Relaxed structures from a DFT study of F on O's site in Al2O3 (C2/m); on the O site with 3 Al at a mean 1.79 Å

They can include metastable forms, forms that only their symmetry keeps from distorting, and reference structures, such as a clean host or a free molecule. Many lattices were held, and may come from another functional. Learned potentials proposed many of the starting structures, and made any amorphous part.

A supercell with the defect (76 Al, 1 F and 113 O atoms, net moment 1 μB), relaxed in HSE06:
190
Lattice="1.3533 11.64 -5.4554 -10.4556 5.82 -5.4297 3.1978 7.275 10.8979" pbc="T T T"
Al -8.419 14.548 -9.268
Al -8.435 17.464 -9.263
O -8.028 11.626 -7.557
O -8.03 14.548 -7.559
O -8.033 17.464 -7.557
Al -5.211 13.026 -7.055
Al -5.215 15.974 -7.05
O -4.292 14.506 -6.766
Al -8.377 10.184 -6.403
Al -8.34 13.09 -6.424
Al -2.452 14.532 -6.444
Al -8.338 16.005 -6.426
O -0.605 11.636 -5.81
O -6.509 13.085 -5.804
O -6.507 16.001 -5.803
O -6.508 18.918 -5.799
O -6.562 10.213 -5.748
O -2.553 10.168 -5.076
O -8.522 11.652 -5.057
O -2.609 13.073 -5.085
O -8.497 14.55 -5.064
O -2.6 15.997 -5.084
O -8.526 8.729 -5.048
Al -0.765 13.09 -4.463
Al -6.665 5.821 -4.432
Al -6.689 8.727 -4.423
Al -0.732 10.199 -4.428
Al -6.673 11.635 -4.433
Al -6.664 14.546 -4.445
Al -6.663 17.461 -4.439
Al -6.66 20.372 -4.439
O -4.815 8.727 -4.179
O 1.097 10.184 -4.117
O -4.82 11.633 -4.122
O 1.075 13.093 -4.123
O -4.826 14.55 -4.121
O -4.821 17.463 -4.123
Al -3.875 7.276 -3.851
Al -3.879 10.181 -3.85
Al -3.896 13.092 -3.833
Al -3.892 16.005 -3.837
O -6.965 4.359 -3.304
O -6.975 7.273 -3.285
O -1.045 8.727 -3.316
O -6.979 10.179 -3.286
O -1.063 11.644 -3.31
O -6.973 13.093 -3.305
O -1.071 14.548 -3.329
O -6.976 16.006 -3.306
O -6.968 18.917 -3.305
O -6.953 21.829 -3.302
O -3.492 4.35 -2.123
O -3.49 7.273 -2.138
O -3.49 10.177 -2.138
O -3.49 13.091 -2.131
O -3.493 16.003 -2.133
O -3.475 18.916 -2.135
Al -0.671 5.823 -1.605
Al -6.566 7.262 -1.585
Al -0.657 8.732 -1.606
Al -6.568 10.177 -1.587
Al -0.656 11.646 -1.607
Al -6.572 13.091 -1.598
Al -0.661 14.557 -1.624
Al -6.569 16.005 -1.6
Al -0.66 17.474 -1.624
Al -6.571 18.915 -1.596
Al -6.501 21.827 -1.611
O 0.25 4.366 -1.31
O -5.637 5.799 -1.309
O 0.272 7.274 -1.322
O -5.631 8.721 -1.311
O 0.275 10.189 -1.32
O -5.638 11.636 -1.311
O 0.274 13.103 -1.323
O -5.64 14.548 -1.315
O 0.268 16.014 -1.318
O -5.635 17.46 -1.317
O -5.615 20.357 -1.314
Al -3.797 5.814 -0.996
Al -3.789 8.727 -0.996
Al -3.797 11.638 -0.997
Al 2.114 13.099 -0.994
Al -3.796 14.548 -0.998
Al -3.792 17.461 -1.001
Al -3.78 20.367 -0.993
O -1.971 2.899 -0.37
O -1.968 5.82 -0.368
O -1.958 8.73 -0.369
O -1.956 11.639 -0.371
O -7.866 13.099 -0.352
O -1.959 14.553 -0.394
O -1.956 17.459 -0.393
O -7.862 10.188 -0.345
O -3.948 7.276 0.367
O -3.943 10.187 0.369
O 1.961 11.641 0.368
O -3.95 13.086 0.358
O 1.961 14.558 0.37
O -3.957 16.005 0.361
O -3.941 18.922 0.357
O -3.938 21.826 0.375
Al -2.124 4.365 0.994
Al -2.119 7.281 0.997
Al -2.112 10.19 1.001
Al -8.012 11.645 1.012
Al -2.105 13.085 0.971
Al -2.121 16.006 0.965
Al -2.098 18.927 0.97
O -0.286 4.369 1.33
O -0.279 7.284 1.325
O -6.169 8.735 1.333
O -0.268 10.189 1.32
O -6.168 11.646 1.338
O -0.262 13.1 1.315
O -6.174 14.55 1.332
O -6.168 17.463 1.335
O -0.258 18.909 1.314
O -6.151 20.361 1.349
O -0.279 16.005 1.359
Al 0.644 2.913 1.626
Al 0.648 5.826 1.617
Al -5.237 7.277 1.618
Al 0.665 8.734 1.61
Al -5.231 10.19 1.62
Al 0.666 11.645 1.61
Al -5.228 13.1 1.623
Al 0.671 14.55 1.617
Al -5.24 16.005 1.626
Al 0.673 17.459 1.616
Al -5.214 18.906 1.626
O -2.423 5.824 2.128
O -2.423 8.74 2.132
O -2.413 11.649 2.132
O -2.431 14.527 2.06
O -2.432 17.484 2.061
O -2.41 20.362 2.131
O 1.059 2.916 3.328
O 1.058 5.829 3.322
O 1.06 8.746 3.32
O -4.84 10.19 3.33
O 1.039 11.669 3.324
O -4.824 13.111 3.334
O 1.126 14.561 3.316
O -4.891 16.005 3.348
O 1.125 17.449 3.316
O 1.037 20.34 3.325
Al -2.01 8.762 3.837
Al -2.007 11.709 3.841
Al -2.193 14.657 3.791
Al -2.195 17.352 3.792
O -1.085 7.295 4.125
O -1.088 10.229 4.129
O -6.968 11.659 4.142
O -1.132 13.224 4.109
O -1.135 18.786 4.11
O -7.008 14.547 4.151
F -0.812 16.004 4.206
Al 0.758 4.372 4.461
Al 0.756 7.286 4.455
Al 0.752 10.204 4.455
Al -5.129 11.649 4.472
Al 0.734 13.126 4.456
Al -5.178 14.549 4.492
Al 0.976 16.004 4.469
Al 0.729 18.882 4.456
O -3.301 8.737 5.085
O 2.589 10.196 5.074
O -3.304 11.65 5.092
O 2.6 13.096 5.087
O -3.36 14.522 5.15
O 2.685 16.005 5.095
O 0.606 5.819 5.821
O 0.604 8.739 5.817
O 0.595 11.66 5.813
O -5.313 13.085 5.84
O 0.649 14.564 5.821
Al 2.44 8.733 6.439
Al 2.443 11.645 6.435
Al -3.459 10.185 6.456
Al 2.473 14.532 6.469
O -1.618 10.181 6.778
O -1.615 13.096 6.778
Al -0.687 8.725 7.065
Al -0.689 11.638 7.068
O 2.129 7.279 7.576
O 2.126 10.188 7.573
O 2.135 13.089 7.586
Al 2.519 7.272 9.287
Al 2.522 10.184 9.282
